Relaxed structures: Cd in Pt

A learned potential found and relaxed each structure, and DFT relaxed its atoms further wherever its forces called for that.

A periodic bicrystal of Pt with high-angle grain boundaries, with one Cd atom (CdPt99), relaxed in r2SCAN:
100
Lattice="8.3576 -2.7859 0 2.7859 8.3576 0 0 0 20.2547" pbc="T T T"
Pt 8.354 -2.742 0.007
Pt 2.758 0.04 0.003
Pt 8.368 0.024 0.01
Pt 5.559 0.062 0.01
Pt 2.805 2.843 0.009
Pt 5.565 2.822 0.011
Pt 8.328 2.815 0.011
Pt 2.77 5.632 0.011
Pt 5.57 5.591 0.008
Pt 8.366 5.624 0.012
Pt 4.147 -1.327 1.895
Pt 9.744 1.438 1.924
Pt 7.027 -1.338 1.975
Pt 1.4 1.399 1.987
Pt 6.912 1.437 1.999
Pt 4.177 1.498 1.997
Pt 4.218 4.225 1.999
Pt 6.937 4.158 1.987
Pt 9.744 4.267 1.968
Pt 4.123 7.011 1.989
Pt 8.313 5.628 3.792
Pt 5.572 -0.026 3.881
Pt 2.829 0.06 3.893
Pt 8.347 0.114 3.911
Pt 2.724 2.83 3.91
Pt 8.405 2.872 3.911
Pt 2.782 5.583 3.887
Pt 5.553 5.661 3.897
Pt 8.368 -2.717 4.209
Pt 5.567 2.784 4.256
Pt 4.147 -1.378 5.885
Pt 1.426 4.268 5.908
Cd 9.226 5.211 6.189
Pt 3.213 6.467 6.249
Pt 8.082 -0.84 6.278
Pt 1.915 0.356 6.269
Pt 5.867 0.802 6.277
Pt 3.671 2.473 6.27
Pt 7.438 3.001 6.295
Pt 5.317 4.672 6.262
Pt 9.467 3.286 8.139
Pt 6.096 -1.128 8.155
Pt 0.031 -0.005 8.238
Pt 3.887 0.503 8.183
Pt 7.842 1.063 8.194
Pt 1.725 2.272 8.183
Pt 3.321 4.49 8.159
Pt 7.278 5.029 8.169
Pt 5.081 6.646 8.178
Pt 5.57 2.772 8.26
Pt 8.111 -0.843 10.145
Pt 7.545 3.036 10.141
Pt 9.198 5.294 10.122
Pt 3.052 6.39 10.143
Pt 6.987 6.943 10.149
Pt 1.996 0.248 10.168
Pt 5.839 0.821 10.17
Pt 3.62 2.523 10.163
Pt 1.408 4.162 10.163
Pt 5.301 4.738 10.171
Pt 2.796 8.349 12.045
Pt 6.104 -1.098 12.126
Pt 3.89 0.504 12.14
Pt 7.85 1.078 12.124
Pt 1.712 2.259 12.139
Pt 5.578 2.795 12.064
Pt 9.445 3.303 12.122
Pt 3.295 4.488 12.147
Pt 7.287 5.052 12.124
Pt 5.068 6.648 12.133
Pt 8.046 -0.877 14.029
Pt 1.917 0.32 14.026
Pt 5.909 0.88 14.023
Pt 3.672 2.461 14.038
Pt 7.49 3.113 14.026
Pt 5.258 4.698 14.031
Pt 9.241 5.253 14.029
Pt 3.114 6.457 14.031
Pt 4.187 -1.384 14.383
Pt 1.395 4.187 14.373
Pt 8.359 -2.77 16.042
Pt 5.58 2.805 16.038
Pt 2.845 0.039 16.391
Pt 5.58 -0.032 16.389
Pt 8.345 0.083 16.386
Pt 2.727 2.807 16.389
Pt 8.421 2.824 16.389
Pt 2.792 5.538 16.39
Pt 8.302 5.59 16.39
Pt 5.559 5.657 16.386
Pt 7.014 -1.359 18.288
Pt 1.391 1.376 18.286
Pt 6.911 1.426 18.286
Pt 4.18 1.484 18.286
Pt 4.229 4.215 18.287
Pt 6.958 4.159 18.286
Pt 9.744 4.266 18.291
Pt 4.12 7 18.284
Pt 4.173 -1.358 18.363
Pt 9.747 1.429 18.362
